Relaxed crystal structures

YSc4S6 (Cmcm), relaxed in r2SCAN:
{"group": "Cmcm", "cell": {"a": 3.675, "b": 12.133, "c": 19.003}, "sites": [["Y", "4c", 0, 0.1518, 0.25], ["Sc", "8f", 0, 0.094, 0.6252], ["Sc", "8f", 0, 0.3598, 0.5397], ["S", "4a", 0, 0, 0], ["S", "4c", 0, 0.8165, 0.25], ["S", "8f", 0, 0.2699, 0.0861], ["S", "8f", 0, 0.4536, 0.6625]]}

LaTb4S6 (Cmcm), relaxed in r2SCAN:
{"group": "Cmcm", "cell": {"a": 3.917, "b": 12.916, "c": 19.969}, "sites": [["La", "4c", 0, 0.1569, 0.25], ["Tb", "8f", 0, 0.0923, 0.6264], ["Tb", "8f", 0, 0.361, 0.5403], ["S", "4a", 0, 0, 0], ["S", "4c", 0, 0.819, 0.25], ["S", "8f", 0, 0.2686, 0.0886], ["S", "8f", 0, 0.4536, 0.6645]]}

LaSc4Te6 (Cmcm), relaxed in r2SCAN:
{"group": "Cmcm", "cell": {"a": 4.219, "b": 13.741, "c": 21.494}, "sites": [["La", "4c", 0, 0.1527, 0.25], ["Sc", "8f", 0, 0.0941, 0.6226], ["Sc", "8f", 0, 0.3541, 0.5358], ["Te", "4a", 0, 0, 0], ["Te", "4c", 0, 0.8282, 0.25], ["Te", "8f", 0, 0.2665, 0.0897], ["Te", "8f", 0, 0.4556, 0.6576]]}

La6Pt4Bi (Cmcm), relaxed in r2SCAN:
{"group": "Cmcm", "cell": {"a": 4.355, "b": 14.152, "c": 21.658}, "sites": [["La", "4a", 0, 0, 0], ["La", "4c", 0, 0.1651, 0.25], ["La", "8f", 0, 0.2687, 0.5825], ["La", "8f", 0, 0.4629, 0.1557], ["Pt", "8f", 0, 0.0972, 0.1236], ["Pt", "8f", 0, 0.3627, 0.0412], ["Bi", "4c", 0, 0.8435, 0.25]]}

YSc4Se6 (Cmcm), relaxed in r2SCAN:
{"group": "Cmcm", "cell": {"a": 3.842, "b": 12.689, "c": 19.919}, "sites": [["Y", "4c", 0, 0.152, 0.25], ["Sc", "8f", 0, 0.0924, 0.6248], ["Sc", "8f", 0, 0.358, 0.5384], ["Se", "4a", 0, 0, 0], ["Se", "4c", 0, 0.8174, 0.25], ["Se", "8f", 0, 0.2697, 0.0874], ["Se", "8f", 0, 0.4519, 0.6621]]}
